Relaxed structures from a DFT study of gaseous TiCl3(OEt); name: trichloro(ethoxo)titanium

They can include metastable forms and fragments. An ion may have rearranged or come apart. Learned potentials proposed many of the starting structures.

The neutral form of TiCl3(OEt) (2 C, 3 Cl, 5 H, 1 O and 1 Ti atoms, singlet), relaxed in ωB97X-D3(BJ):
12
pbc="F F F"
Ti 1.262 0.3 -1.573
Cl 3.113 1.38 -1.138
Cl -0.248 1.679 -2.341
Cl 1.619 -1.305 -3.014
C -1.376 0.157 1.06
C -0.118 -0.684 1.029
O 0.658 -0.374 -0.119
H -1.963 -0.094 1.946
H -1.128 1.22 1.095
H -1.986 -0.028 0.173
H -0.347 -1.752 0.982
H 0.513 -0.5 1.902

The cation of TiCl3(OEt) (2 C, 3 Cl, 5 H, 1 O and 1 Ti atoms, charge +1, doublet), relaxed in ωB97X-D3(BJ):
12
pbc="F F F"
Ti 1.192 0.865 -1.378
Cl 3.17 1.58 -1.619
Cl -0.258 2.412 -1.525
Cl 0.76 -0.78 -2.652
C -1.33 -0.631 0.555
C 0.012 -0.406 1.187
O 0.984 0.162 0.447
H -2.006 -1.089 1.278
H -1.764 0.317 0.225
H -1.241 -1.297 -0.308
H 0.485 -1.317 1.645
H -0.004 0.182 2.146

The anion of TiCl3(OEt) (2 C, 3 Cl, 5 H, 1 O and 1 Ti atoms, charge -1, doublet), relaxed in ωB97X-D3(BJ):
12
pbc="F F F"
Ti 1.012 0.11 -1.636
Cl 2.368 1.473 -0.327
Cl -0.679 1.453 -2.498
Cl 2.214 -0.827 -3.372
C -1.163 0.269 1.059
C -0.091 -0.808 0.962
O 0.347 -1.002 -0.356
H -1.519 0.364 2.091
H -0.762 1.233 0.736
H -2.009 0.025 0.412
H -0.485 -1.762 1.341
H 0.768 -0.529 1.587
